Relaxed point defects in NaSrYWO6 (P21)

Each is one defect in a periodic cell, named by the atoms that it adds and removes. Nearby atoms may have rearranged, and its site needn't be the most stable one. Unless it was free, the lattice is the bulk crystal's, which may come from another functional.

Y in place of one Na atom (Na7O48Sr8W8Y9, charge +1, atomic moments summing to 0.9 μB), loosely relaxed in r2SCAN:
80
Lattice="-11.41 0 -0.0141 -5.7092 5.7643 8.1349 5.7092 5.7643 -8.1349" pbc="T T T"
O -1.842 5.693 -7.999
O 3.897 5.685 -8.026
O -5.597 4.601 -6.473
O 0.119 4.623 -6.433
W -1.416 5.745 -6.082
W -7.121 5.763 -6.077
O 2.742 6.849 -5.867
O -2.481 4.209 -5.762
O 3.253 4.169 -5.832
O -2.89 6.989 -5.646
O -6.663 5.899 -4.273
O -0.911 6.017 -4.203
Na 1.426 5.639 -4.095
Na -4.283 5.662 -4.107
Na -7.111 8.509 -4.144
Y -1.559 8.274 -4.036
O -4.78 2.981 -3.874
O 0.963 2.987 -3.876
O -3.104 7.113 -2.54
O -9.001 7.058 -2.364
O -8.466 9.7 -2.415
O -2.603 9.662 -2.423
O -8.412 3.933 -2.301
O -2.725 3.897 -2.292
W -4.304 2.871 -2.071
W 1.437 2.876 -2.067
Y -1.427 5.677 -2.078
Y -7.156 5.762 -2.126
W -4.289 8.658 -2.09
W 1.4 8.668 -2.076
O -0.192 7.539 -1.775
O -0.088 1.73 -1.653
O -5.419 4.396 -1.672
O -5.74 7.447 -1.711
O -5.37 10.192 -1.655
O -5.808 1.71 -1.647
O 0.32 4.392 -1.647
O 0.319 10.198 -1.644
O -9.61 8.549 -0.177
O -3.831 8.552 -0.172
O -9.56 2.802 -0.113
O -3.905 2.819 -0.105
Sr -10.052 0.238 -0.009
Sr -4.309 0.236 0.02
Sr -7.079 3.072 0.001
Sr -1.4 3.055 0.027
Sr -4.311 5.949 -0.014
Sr -10.042 5.965 -0.026
Sr -7.076 8.857 -0.045
Sr -1.372 8.866 -0.005
O -7.57 5.624 0.131
O -1.844 5.659 0.112
O -11.316 4.633 1.646
O -11.715 7.292 1.608
O -6.031 7.303 1.598
O -11.678 1.51 1.653
O -6.027 1.576 1.728
O -5.604 4.644 1.654
Y -9.999 2.944 2.081
Y -4.262 2.927 2.126
W -12.84 5.78 2.059
W -7.106 5.788 2.071
Y -9.998 8.643 2.12
Y -4.265 8.661 2.103
O -2.433 4.163 2.342
O -8.732 6.757 2.252
O -3.008 6.82 2.267
O -8.046 4.072 2.509
O -12.359 5.955 3.856
O -6.626 6.021 3.855
Na -9.991 5.66 4.081
Na -4.268 5.723 4.095
Na -7.118 8.525 4.102
Na -12.861 8.555 4.059
O -4.986 3.033 4.238
O -10.489 3.072 4.242
O -14.657 7.03 5.826
O -8.987 7.021 5.851
Y -12.839 5.786 5.994
Y -7.142 5.801 6.013

Y in place of one W atom (Na8O48Sr8W7Y9, charge -3), loosely relaxed in r2SCAN:
80
Lattice="-11.41 0 -0.0141 -5.7092 5.7643 8.1349 5.7092 5.7643 -8.1349" pbc="T T T"
O -5.623 4.619 -6.472
W -7.135 5.778 -6.068
Y -1.422 5.766 -6.011
O 3.302 4.125 -5.768
O -3.346 6.793 -5.821
O 2.695 6.788 -5.815
O -6.648 5.944 -4.261
Na -4.293 5.636 -4.104
Na 1.447 5.653 -4.07
Na -1.396 8.442 -4.079
Na -7.129 8.511 -4.093
O -0.724 6.184 -4.032
O -4.81 3.067 -3.868
O 0.906 3.055 -3.864
O -2.708 3.946 -2.357
O -3.325 7.011 -2.368
O -8.391 9.651 -2.377
O -8.428 3.96 -2.326
O -8.995 7.023 -2.34
O -2.679 9.67 -2.292
Y -1.421 5.817 -2.155
W -4.268 2.913 -2.08
W 1.424 2.897 -2.074
Y -7.143 5.811 -2.107
W -4.271 8.645 -2.059
W 1.429 8.666 -2.053
O -5.784 1.743 -1.712
O -0.102 1.723 -1.675
O -5.413 4.425 -1.653
O -5.828 7.518 -1.654
O -5.355 10.181 -1.654
O 0.293 4.395 -1.621
O -0.082 7.534 -1.581
O 0.322 10.201 -1.625
O -9.579 2.796 -0.156
O -3.814 2.878 -0.163
O -3.808 8.471 -0.147
O -9.554 8.579 -0.135
O -7.657 11.406 -0.109
Sr -4.372 0.269 0.015
Sr -7.082 3.072 -0.018
Sr -1.36 3.139 -0.015
Sr -10.041 5.997 -0.013
Sr -4.323 5.97 -0.001
Sr -1.363 8.886 0.028
Sr -10.007 0.238 0.052
O -7.553 5.647 0.105
O -1.873 5.663 0.126
Sr -7.073 8.95 0.07
O -1.864 11.424 0.124
O -5.863 1.698 1.454
O -5.412 10.261 1.49
O -11.811 1.559 1.629
O -11.32 4.613 1.596
O -11.734 7.275 1.588
O -6.029 7.254 1.648
O -5.583 4.649 1.677
W -12.832 5.757 2.05
Y -9.965 2.879 2.139
Y -4.298 2.897 2.131
W -7.145 5.754 2.065
Y -9.947 8.663 2.131
Y -4.269 8.674 2.117
O -8.089 4.091 2.321
O -2.383 4.117 2.346
O -8.779 6.683 2.261
O -3.02 6.748 2.31
O -8.123 9.57 2.386
O -12.29 5.947 3.828
O -6.687 5.927 3.88
Na -9.983 5.623 4.101
Na -4.314 5.646 4.054
Na -12.843 8.514 4.085
Na -7.131 8.51 4.103
O -10.495 3.087 4.278
O -4.794 3.095 4.293
O -14.679 7.07 5.702
O -8.96 7.053 5.783
Y -12.859 5.77 6.001
Y -7.144 5.778 6.041

Y in place of one W atom (Na8O48Sr8W7Y9, charge -2, atomic moments summing to 0.9 μB), loosely relaxed in r2SCAN:
80
Lattice="-11.41 0 -0.0141 -5.7092 5.7643 8.1349 5.7092 5.7643 -8.1349" pbc="T T T"
O -5.634 4.603 -6.468
W -7.14 5.776 -6.076
Y -1.463 5.809 -6.033
O 3.266 4.135 -5.786
O -3.4 6.738 -5.785
O 2.685 6.785 -5.833
O -6.667 5.939 -4.268
Na 1.464 5.642 -4.06
O -0.711 6.251 -4.059
Na -7.124 8.515 -4.092
Na -4.344 5.65 -4.026
Na -1.389 8.524 -4.035
O -4.784 3.067 -3.877
O 0.897 3.061 -3.867
O -8.386 9.659 -2.35
O -8.428 3.958 -2.325
O -2.708 3.966 -2.335
O -8.992 7.028 -2.33
O -3.298 7.031 -2.329
O -2.689 9.684 -2.291
Y -1.4 5.827 -2.155
W -4.268 2.913 -2.084
W 1.425 2.895 -2.076
Y -7.15 5.809 -2.112
W -4.276 8.655 -2.066
W 1.433 8.668 -2.051
O -5.781 1.746 -1.715
O -0.105 1.728 -1.683
O -5.409 4.429 -1.669
O -5.818 7.511 -1.677
O -5.368 10.186 -1.655
O 0.299 4.401 -1.628
O -0.072 7.536 -1.581
O 0.313 10.192 -1.63
O -9.576 2.783 -0.156
O -3.829 2.863 -0.155
O -3.844 8.512 -0.128
O -9.549 8.591 -0.123
O -7.673 11.415 -0.096
Sr -10.041 0.232 0.025
Sr -4.352 0.243 0.013
Sr -7.078 3.098 -0.037
Sr -1.366 3.143 -0.026
Sr -10.035 5.992 -0.013
Sr -4.31 5.967 -0.012
Sr -7.071 8.92 0.02
Sr -1.38 8.863 0.031
O -7.549 5.649 0.1
O -1.836 5.702 0.117
O -1.858 11.419 0.118
O -5.857 1.675 1.449
O -5.488 10.233 1.511
O -11.816 1.556 1.62
O -11.312 4.605 1.602
O -6.022 7.24 1.64
O -11.706 7.285 1.617
O -5.584 4.633 1.669
Y -9.975 2.867 2.126
Y -4.272 2.907 2.134
W -7.143 5.743 2.058
W -12.816 5.757 2.051
Y -4.267 8.632 2.132
Y -9.948 8.656 2.119
O -8.095 4.078 2.301
O -2.385 4.127 2.324
O -8.766 6.693 2.259
O -3.002 6.754 2.303
O -8.057 9.553 2.404
O -12.291 5.93 3.828
O -6.689 5.908 3.875
Na -9.975 5.622 4.1
Na -4.315 5.635 4.054
Na -12.834 8.534 4.08
Na -7.143 8.433 4.151
O -10.485 3.083 4.274
O -4.766 3.103 4.291
O -14.683 7.072 5.693
O -8.948 7.064 5.784
Y -12.862 5.78 6
Y -7.143 5.773 6.041

W in place of one O atom (Na8O47Sr8W9Y8, charge +2), loosely relaxed in r2SCAN:
80
Lattice="-11.41 0 -0.0141 -5.7092 5.7643 8.1349 5.7092 5.7643 -8.1349" pbc="T T T"
O -5.497 4.863 -6.391
W -1.354 5.669 -6.142
W 4.225 5.712 -6.034
O -3.018 6.612 -5.894
O 2.659 6.766 -5.824
O -0.861 5.854 -4.353
O -6.727 5.921 -4.261
Na -4.338 5.598 -4.117
Na 1.383 5.592 -3.954
Na -7.964 7.888 -3.966
O -4.809 3.019 -3.906
O 1.036 3.08 -3.907
Na -1.352 8.622 -3.884
O 1.032 8.668 -3.877
O -3.192 7.232 -2.7
O -2.757 4.004 -2.364
O -8.392 3.961 -2.251
O -8.455 9.682 -2.287
Y -1.456 5.806 -2.242
O -8.959 7.004 -2.191
O -2.713 9.846 -2.204
W -4.282 2.898 -2.117
W 1.448 2.919 -2.106
Y -7.087 5.761 -2.085
W -4.255 8.71 -2.107
W 1.391 8.651 -2.036
O -5.703 7.478 -1.789
O -5.758 1.693 -1.727
O -0.031 1.754 -1.712
O -5.402 4.394 -1.652
O 0.305 4.426 -1.705
O -0.128 7.49 -1.702
O 0.256 10.153 -1.693
O -5.406 10.152 -1.611
O -3.875 2.804 -0.151
O -3.81 8.478 -0.228
Sr -9.956 0.18 -0.124
Sr -4.268 0.235 -0.081
O -9.616 2.846 -0.064
Sr -7.063 3.079 -0.096
Sr -1.389 3.067 -0.111
Sr -9.954 5.947 -0.07
O -9.636 8.624 -0.116
Sr -7.103 8.795 -0.076
Sr -1.347 8.862 -0.077
O -1.816 5.695 -0.02
Sr -4.313 5.931 -0.007
O -7.499 5.67 0.109
O -7.539 11.358 0.07
O -1.626 0.196 0.185
O -6.055 1.49 1.548
O -11.56 7.283 1.511
O -5.533 10.359 1.546
O -5.584 4.627 1.642
O -5.973 7.288 1.58
W -1.4 5.9 1.859
Y -4.384 2.864 2.048
O -11.912 2.212 2.096
Y -9.64 2.745 2.127
W -7.092 5.793 2.054
Y -4.285 8.617 2.058
Y -9.93 8.705 2.099
O -8.673 6.811 2.248
O -2.369 9.892 2.191
O -3.01 6.884 2.31
O -8.022 9.791 2.27
O -8.035 4.142 2.363
O -2.623 4.206 2.417
W -12.162 3.977 2.998
O -6.577 5.989 3.842
Na -4.15 5.616 3.946
O -12.398 5.849 3.871
Na -9.86 5.799 4.086
Na -12.906 8.331 4.122
Na -7.092 8.555 4.064
O -10.522 3.443 4.155
O -14.611 7.094 5.839
O -8.887 7.109 5.793
Y -12.821 5.724 6
Y -7.084 5.852 5.964

W in place of one O atom (Na8O47Sr8W9Y8, charge +4), loosely relaxed in r2SCAN:
80
Lattice="-11.41 0 -0.0141 -5.7092 5.7643 8.1349 5.7092 5.7643 -8.1349" pbc="T T T"
O 4.04 5.912 -7.923
O -5.532 4.844 -6.393
W -1.335 5.639 -6.14
W 4.178 5.63 -6.017
O -3.013 6.529 -5.903
O 2.672 6.76 -5.839
O -0.861 5.765 -4.344
O -6.729 5.966 -4.281
Na -4.348 5.613 -4.111
Na 1.384 5.52 -3.971
Na -8.05 7.893 -3.998
Na -7.155 2.767 -3.866
O -4.771 3.081 -3.903
O 1.001 3.052 -3.87
O 1.049 8.688 -3.873
Na -1.337 8.712 -3.817
O -3.172 7.298 -2.758
O -8.445 4.017 -2.256
O -2.811 4.103 -2.252
Y -1.449 5.839 -2.259
O -8.964 7.044 -2.168
O -8.483 9.724 -2.249
W -4.305 2.927 -2.115
W 1.439 2.92 -2.07
Y -7.114 5.791 -2.092
O -2.742 9.877 -2.14
W -4.223 8.678 -1.978
W 1.382 8.665 -2.029
O -5.749 1.689 -1.769
O 0.005 1.715 -1.652
O -5.482 4.382 -1.677
O 0.252 4.399 -1.668
O -5.662 7.447 -1.727
O -0.148 7.513 -1.696
O 0.247 10.182 -1.741
O -5.399 10.107 -1.588
Sr -1.465 3.012 -0.16
O -3.723 8.376 -0.176
Sr -9.922 0.137 -0.125
Sr -4.298 0.252 -0.073
O -3.949 2.848 -0.133
Sr -7.045 3.07 -0.111
Sr -9.979 5.926 -0.062
O -9.715 8.642 -0.1
Sr -7.144 8.776 -0.066
Sr -1.285 8.947 -0.075
O -9.579 2.849 -0.05
Sr -4.374 5.837 -0.047
O -7.509 5.658 0.112
O -1.766 5.689 0.097
O -7.471 11.354 0.052
O -6.054 1.473 1.587
O -11.698 7.331 1.623
O -5.962 7.26 1.562
O -5.497 10.33 1.557
O -5.588 4.629 1.674
W -1.534 5.983 1.912
O -11.857 2.291 2.064
Y -9.54 2.696 2.114
Y -4.39 2.869 2.063
W -7.11 5.791 2.052
Y -4.332 8.587 2.111
Y -9.922 8.708 2.116
O -8.718 6.787 2.202
O -8.001 9.749 2.222
O -2.468 4.143 2.297
O -2.387 9.814 2.271
O -8.014 4.134 2.399
O -3.058 6.753 2.576
W -12.027 3.887 3.017
O -12.157 5.703 3.824
O -6.653 6.034 3.849
Na -9.742 5.773 4.143
Na -7.115 8.61 4.094
O -10.529 3.448 4.17
Na -4.322 5.6 4.164
O -14.565 7.128 5.849
O -8.84 7.2 5.837
Y -12.816 5.733 5.996
Y -7.093 5.874 5.987

W in place of one O atom (Na8O47Sr8W9Y8, charge +6), loosely relaxed in r2SCAN:
80
Lattice="-11.41 0 -0.0141 -5.7092 5.7643 8.1349 5.7092 5.7643 -8.1349" pbc="T T T"
O 4.048 5.848 -7.904
O -5.566 4.776 -6.394
W -1.347 5.61 -6.138
W 4.142 5.536 -6.014
O -3.074 6.427 -5.916
O 2.645 6.687 -5.895
O -6.676 6.106 -4.368
O -0.878 5.762 -4.346
Na -1.393 2.875 -3.981
Na -4.313 5.641 -4.019
Na -8.216 7.748 -4.026
O -4.711 2.935 -3.928
Na 1.34 5.47 -3.867
O 0.987 3.027 -3.844
O 0.976 8.52 -3.84
Na -1.351 8.778 -3.802
Na -7.147 2.815 -3.745
O -3.12 7.381 -2.811
O -8.455 9.686 -2.36
O -8.498 4.108 -2.268
O -2.87 4.189 -2.251
Y -1.44 5.872 -2.26
Y -7.088 5.823 -2.153
O -2.766 9.936 -2.181
O -3.034 1.526 -2.147
W -9.964 2.916 -2.054
W -4.312 2.94 -2.13
O -8.924 7.049 -2.09
W 1.395 8.656 -2.027
W -4.169 8.672 -1.902
O -5.72 1.659 -1.792
O -5.513 4.375 -1.796
O -5.604 7.45 -1.787
O 0.258 10.179 -1.828
O 0.205 4.38 -1.672
O 0.057 1.686 -1.597
O -0.101 7.469 -1.578
O -5.385 10.086 -1.635
Sr -1.545 2.984 -0.282
Sr -7.037 3.085 -0.169
O -3.661 8.352 -0.163
Sr -9.945 0.111 -0.116
Sr -4.288 0.27 -0.106
O -9.514 2.897 -0.053
O -4.047 2.948 -0.1
Sr -9.874 5.835 -0.127
Sr -7.148 8.745 -0.109
O -9.702 8.762 -0.112
Sr -1.24 9.028 -0.121
Sr -4.437 5.768 -0.022
O -7.502 11.297 0.043
O -7.362 5.637 0.081
O -1.816 5.557 0.242
O -5.959 7.278 1.538
O -5.476 10.375 1.526
O -6.164 1.488 1.566
O -11.699 7.401 1.585
O -11.702 2.668 1.791
O -5.516 4.683 1.868
W -1.486 6.138 1.926
W -7.106 5.816 2.045
Y -9.46 2.648 2.125
Y -4.495 2.789 2.086
O -8.759 6.751 2.096
Y -4.396 8.631 2.148
Y -9.842 8.746 2.096
O -7.915 9.684 2.234
O -7.997 4.148 2.36
O -3.075 6.74 2.448
O -2.379 9.717 2.372
O -2.529 3.883 2.826
W -12.149 3.847 3.082
O -12.229 5.72 3.748
O -6.746 6.155 3.845
O -10.582 3.508 4.042
Na -4.371 5.508 4.063
Na -9.702 5.844 4.183
O -14.501 7.184 5.842
Y -12.843 5.733 6.049
Y -7.061 5.892 5.972

W in place of one O atom (Na8O47Sr8W9Y8, charge +3, atomic moments summing to 0.9 μB), loosely relaxed in r2SCAN:
80
Lattice="-11.41 0 -0.0141 -5.7092 5.7643 8.1349 5.7092 5.7643 -8.1349" pbc="T T T"
O -5.506 4.855 -6.399
W -1.345 5.66 -6.15
W 4.2 5.65 -6.036
O -3.012 6.576 -5.905
O 2.672 6.751 -5.84
O -0.863 5.826 -4.357
O -6.734 5.919 -4.28
Na -4.346 5.612 -4.121
Na 1.377 5.578 -3.957
Na -7.991 7.887 -4.005
O -4.772 3.037 -3.914
O 1.015 3.089 -3.895
Na -1.338 8.635 -3.879
O 1.05 8.692 -3.892
O -3.183 7.251 -2.724
O -8.415 3.981 -2.251
O -2.766 4.034 -2.314
Y -1.453 5.816 -2.257
O -8.461 9.703 -2.276
O -8.958 7.024 -2.207
O -2.719 9.848 -2.191
W -4.287 2.91 -2.121
W 1.441 2.918 -2.098
Y -7.1 5.772 -2.1
W -4.247 8.702 -2.071
W 1.394 8.66 -2.048
O -5.759 1.699 -1.753
O -5.689 7.466 -1.777
O -0.02 1.739 -1.696
O -5.433 4.389 -1.68
O 0.282 4.416 -1.681
O -0.129 7.5 -1.72
O 0.257 10.168 -1.733
O -5.403 10.138 -1.605
O -3.902 2.824 -0.153
O -3.782 8.436 -0.214
Sr -9.938 0.159 -0.137
Sr -4.286 0.245 -0.086
O -9.602 2.832 -0.068
Sr -1.411 3.039 -0.116
Sr -7.059 3.075 -0.111
Sr -9.969 5.941 -0.072
O -9.669 8.627 -0.123
Sr -7.118 8.793 -0.082
Sr -1.327 8.904 -0.109
O -1.802 5.727 0.034
Sr -4.356 5.895 -0.049
O -7.5 5.67 0.098
O -7.503 11.366 0.054
O -1.644 0.162 0.191
O -11.641 7.324 1.549
O -5.516 10.348 1.545
O -6.045 1.483 1.556
O -5.967 7.276 1.559
O -5.577 4.635 1.655
W -1.495 5.98 1.885
Y -4.374 2.87 2.039
W -7.103 5.791 2.041
O -11.874 2.254 2.112
Y -9.603 2.722 2.112
Y -4.317 8.61 2.077
Y -9.926 8.712 2.095
O -8.697 6.8 2.208
O -8.009 9.777 2.237
O -2.369 9.829 2.212
O -2.54 4.178 2.311
O -8.02 4.135 2.356
O -3.057 6.801 2.47
W -12.096 3.964 2.991
O -12.244 5.826 3.842
O -6.624 6.016 3.834
Na -4.259 5.559 4.049
Na -9.806 5.805 4.105
Na -7.105 8.582 4.072
O -10.514 3.455 4.153
Na -12.86 8.432 4.223
O -14.593 7.11 5.825
O -8.874 7.137 5.816
Y -12.815 5.728 5.979
Y -7.09 5.862 5.964

W in place of one O atom (Na8O47Sr8W9Y8, charge +5, atomic moments summing to 0.9 μB), loosely relaxed in r2SCAN:
80
Lattice="-11.41 0 -0.0141 -5.7092 5.7643 8.1349 5.7092 5.7643 -8.1349" pbc="T T T"
O 4.032 5.876 -7.924
O -5.554 4.805 -6.407
W -1.332 5.633 -6.138
W 4.158 5.585 -6.024
O -3.037 6.473 -5.899
O 2.675 6.749 -5.867
O -0.86 5.764 -4.344
O -6.718 5.999 -4.315
Na -4.356 5.614 -4.073
Na -1.413 2.842 -4.01
Na -8.097 7.868 -4.021
O -4.74 3.04 -3.917
Na 1.376 5.537 -3.926
O 1.032 8.645 -3.868
Na -7.129 2.813 -3.819
O 0.978 3.07 -3.849
Na -1.336 8.718 -3.814
O -3.163 7.303 -2.753
O -2.811 4.109 -2.254
Y -1.446 5.84 -2.262
O -8.477 9.711 -2.27
O -8.463 4.043 -2.249
O -8.961 7.037 -2.166
O -2.732 9.873 -2.162
W -4.3 2.934 -2.123
W 1.437 2.921 -2.054
Y -7.111 5.809 -2.12
W 1.385 8.658 -2.033
W -4.189 8.672 -1.923
O -5.746 1.688 -1.791
O -5.65 7.464 -1.766
O 0.254 10.177 -1.761
O -5.487 4.388 -1.732
O -0.14 7.496 -1.663
O 0.015 1.705 -1.633
O 0.233 4.389 -1.634
O -5.379 10.105 -1.62
Sr -1.493 2.989 -0.183
O -3.703 8.368 -0.158
Sr -9.929 0.135 -0.121
Sr -4.301 0.276 -0.089
O -3.988 2.887 -0.127
Sr -7.032 3.088 -0.13
Sr -9.928 5.904 -0.085
O -9.718 8.645 -0.102
Sr -7.151 8.772 -0.09
Sr -1.259 8.975 -0.084
O -9.552 2.85 -0.047
Sr -4.422 5.827 -0.045
O -7.473 11.35 0.047
O -1.828 5.649 0.149
O -7.452 5.669 0.095
O -5.489 10.355 1.532
O -6.089 1.49 1.595
O -5.969 7.278 1.55
O -5.565 4.653 1.73
O -11.739 7.337 1.654
W -1.56 6.032 1.911
O -11.784 2.362 1.99
Y -9.483 2.659 2.113
Y -4.409 2.862 2.067
W -7.107 5.804 2.053
Y -4.375 8.614 2.144
Y -9.885 8.72 2.108
O -8.741 6.765 2.175
O -7.962 9.724 2.217
O -2.396 9.774 2.303
O -8 4.141 2.374
O -2.438 4.104 2.427
O -3.092 6.758 2.524
W -12.022 3.839 3.054
O -12.201 5.673 3.789
O -6.669 6.081 3.846
O -10.499 3.481 4.106
Na -4.335 5.591 4.166
Na -9.744 5.815 4.167
O -14.561 7.14 5.831
O -8.82 7.211 5.887
Y -12.828 5.742 6.012
Y -7.085 5.875 5.98

W in place of one Na atom (Na7O48Sr8W9Y8, charge +5), relaxed in r2SCAN:
80
Lattice="-11.41 0 -0.0141 -5.7092 5.7643 8.1349 5.7092 5.7643 -8.1349" pbc="T T T"
O 3.995 5.71 -8.008
O -5.57 4.58 -6.388
O 0.079 4.635 -6.333
W -1.511 5.759 -6.267
W -7.085 5.801 -6.055
O -3.098 6.694 -6.047
O 2.764 6.911 -5.882
O 3.255 4.239 -5.802
O -2.382 4.145 -5.651
O -6.638 5.979 -4.263
Na -4.266 5.531 -4.181
O -1.129 6.515 -4.232
Na 1.447 5.588 -4.142
Na -1.354 2.812 -3.925
O -4.745 2.863 -3.869
O 1.059 2.864 -3.884
W -1.412 8.293 -3.596
O -2.984 7.251 -2.674
O -9.171 7.044 -2.46
O -8.493 9.642 -2.517
O -2.376 9.568 -2.446
O -8.391 3.953 -2.323
O -2.79 3.956 -2.272
Y -7.199 5.776 -2.176
W -9.951 2.9 -2.08
W -4.33 2.863 -2.053
Y -1.435 5.637 -2.085
W -4.33 8.666 -2.07
W -9.965 8.681 -1.975
O -0.345 7.657 -1.858
O 0.344 4.45 -1.84
O -5.797 1.655 -1.657
O -5.478 4.383 -1.74
O -5.62 7.416 -1.733
O -0.068 1.786 -1.633
O -5.327 10.191 -1.616
O 0.38 10.204 -1.618
O -9.57 8.469 -0.185
O -3.784 8.603 -0.223
O -4.017 2.914 -0.063
O -9.591 3.014 -0.08
Sr -7.081 3.095 -0.111
Sr -7.038 8.833 -0.082
Sr -10.121 0.3 0.011
Sr -10.076 5.803 0.013
Sr -4.228 5.769 0.013
Sr -4.243 0.248 0.056
Sr -1.473 3 0.081
O -1.755 5.648 0.054
O -7.552 5.747 0.103
Sr -1.344 8.866 0.099
O -7.605 11.232 0.072
O -6.052 1.433 1.503
O -5.962 7.4 1.541
O -11.644 7.23 1.621
O -11.656 1.554 1.7
O -11.417 4.523 1.728
O -5.844 4.574 1.673
W -12.843 5.78 2.037
W -6.991 5.999 1.999
O -2.977 6.883 2.127
Y -4.188 8.733 2.107
Y -9.97 2.88 2.151
Y -4.37 2.886 2.153
Y -9.94 8.615 2.165
O -2.637 4.262 2.269
O -8.771 6.523 2.269
O -7.83 3.25 3.082
Na -12.818 2.841 3.765
O -12.455 5.946 3.844
O -6.627 6.079 3.804
Na -10.093 5.827 4.141
Na -4.186 5.874 4.075
Na -12.81 8.613 4.055
O -5.341 3.121 4.255
O -10.466 3.233 4.3
Y -12.85 5.785 5.958
Y -7.083 5.851 6.02
O -14.621 7.054 5.993
O -8.927 7.058 5.969

W in place of one Na atom (Na7O48Sr8W9Y8, charge +4, atomic moments summing to 0.9 μB), loosely relaxed in r2SCAN:
80
Lattice="-11.41 0 -0.0141 -5.7092 5.7643 8.1349 5.7092 5.7643 -8.1349" pbc="T T T"
O 3.988 5.722 -7.998
O -5.568 4.593 -6.382
O 0.1 4.629 -6.362
W -1.466 5.783 -6.179
W -7.091 5.802 -6.055
O -3.074 6.717 -6.009
O 2.758 6.899 -5.873
O 3.27 4.222 -5.802
O -2.375 4.132 -5.699
O -6.651 5.978 -4.254
O -1.025 6.414 -4.276
Na -4.273 5.56 -4.191
Na 1.411 5.64 -4.109
Na -1.359 2.795 -3.948
O -4.732 2.865 -3.886
O 1.047 2.869 -3.882
W -1.5 8.297 -3.593
O -3.001 7.24 -2.722
O -8.49 9.638 -2.532
O -9.135 7.016 -2.368
O -2.485 9.594 -2.365
O -8.389 3.937 -2.319
O -2.769 3.941 -2.304
Y -7.188 5.772 -2.159
W -9.957 2.895 -2.074
W -4.313 2.858 -2.065
Y -1.428 5.639 -2.116
W -4.344 8.703 -2.051
W 1.414 8.682 -2.061
O -0.393 7.645 -1.883
O 0.344 4.444 -1.815
O -5.798 1.659 -1.687
O -5.463 4.376 -1.741
O -5.61 7.404 -1.712
O -0.072 1.776 -1.632
O -5.366 10.188 -1.587
O 0.365 10.208 -1.625
O -9.65 8.49 -0.211
O -3.789 8.581 -0.202
O -3.989 2.899 -0.09
O -9.586 2.986 -0.078
Sr -7.073 3.079 -0.109
Sr -7.103 8.872 -0.059
Sr -10.092 0.284 0.026
O -1.759 5.642 0.047
Sr -10.071 5.848 -0.004
Sr -4.229 5.795 0
Sr -4.255 0.255 0.051
Sr -1.452 3.003 0.078
O -7.558 5.681 0.128
Sr -1.327 8.872 0.074
O -7.581 11.288 0.099
O -6.026 1.456 1.478
O -5.987 7.403 1.53
O -11.666 7.237 1.635
O -11.65 1.556 1.716
O -11.392 4.541 1.723
O -5.784 4.599 1.673
W -1.438 5.77 2.048
W -6.985 5.986 2.006
O -2.999 6.855 2.132
Y -9.944 8.625 2.132
Y -4.189 8.732 2.103
Y -9.955 2.891 2.165
Y -4.371 2.884 2.164
O -2.604 4.231 2.256
O -8.759 6.545 2.269
O -7.822 3.391 3.097
Na -12.817 2.84 3.783
O -12.479 5.931 3.849
O -6.609 6.093 3.808
Na -10.116 5.852 4.119
Na -4.186 5.871 4.073
Na -12.801 8.606 4.056
O -5.212 3.023 4.263
O -10.498 3.236 4.31
O -8.932 7.04 5.948
Y -12.868 5.789 5.987
Y -7.082 5.818 6.011
O -14.639 7.042 5.975

W in place of one Sr atom (Na8O48Sr7W9Y8, charge +4), loosely relaxed in r2SCAN:
80
Lattice="-11.41 0 -0.0141 -5.7092 5.7643 8.1349 5.7092 5.7643 -8.1349" pbc="T T T"
O 3.928 5.736 -8.081
O -5.65 4.585 -6.46
O 0.147 4.756 -6.394
W -7.116 5.788 -6.122
W -1.541 5.607 -6.043
O 2.709 6.843 -5.963
O 3.19 4.208 -5.931
O -3.042 6.707 -5.885
O -2.41 4.069 -5.627
O -0.89 6.116 -4.356
O -6.748 5.924 -4.304
Na 1.519 5.743 -4.209
Na -4.417 6.088 -4.076
O 0.592 2.948 -4.028
Na -1.413 8.504 -3.946
O -4.661 8.642 -3.942
O 1.017 8.693 -3.832
O -4.981 3.069 -3.712
O -8.669 4.047 -2.68
W 1.309 2.895 -2.402
O -2.825 3.986 -2.289
O -2.786 9.796 -2.296
Y -7.191 5.71 -2.159
Y -1.343 5.783 -2.158
O -3.118 7.099 -2.242
O -8.521 9.878 -2.248
W -4.277 8.642 -2.101
W -4.248 2.894 -2.03
O -8.803 7.182 -2.038
W -9.993 8.693 -2.026
O -5.73 7.373 -1.753
O -5.48 10.13 -1.794
O 0.195 10.143 -1.701
O 0.007 1.727 -1.553
O -0.024 7.447 -1.645
O 0.348 4.284 -1.517
O -6.085 1.931 -1.268
O -5.642 4.259 -1.33
O -3.953 8.635 -0.152
Sr -7.145 8.75 -0.163
O -3.878 2.765 -0.125
Sr -10.031 0.081 -0.045
Sr -4.265 0.087 -0.017
O -8.429 2.747 0.039
Sr -10.066 6.021 0.009
Sr -4.226 5.964 -0.038
O -9.667 8.745 -0.042
Sr -1.413 8.816 -0.014
Sr -1.376 3.065 0.096
W -6.703 3.198 0.088
O -7.585 5.156 0.104
O -1.726 5.66 0.105
O -7.524 11.267 0.187
O -6.233 1.918 1.362
O -5.719 4.387 1.423
O -5.974 7.118 1.444
O -11.61 1.492 1.621
O -11.278 4.562 1.704
O -11.668 7.272 1.678
Y -4.313 8.666 2.006
Y -9.844 2.889 2.072
W -7.157 5.744 2.089
W -12.811 5.772 2.061
O -8.603 6.878 2.09
Y -4.222 2.868 2.176
O -2.935 6.883 2.226
Y -10.076 8.691 2.18
O -2.504 4.207 2.303
O -8.16 4.241 2.605
O -6.525 5.978 3.8
O -12.394 5.886 3.882
Na -12.962 8.562 3.879
Na -7.321 8.342 3.992
Na -12.746 2.94 4.095
Na -10.055 5.374 4.085
Na -4.107 5.581 4.095
O -14.693 7.158 5.7
O -9.178 7.013 5.789
Y -7.126 5.791 6.008
Y -12.872 5.866 6.063
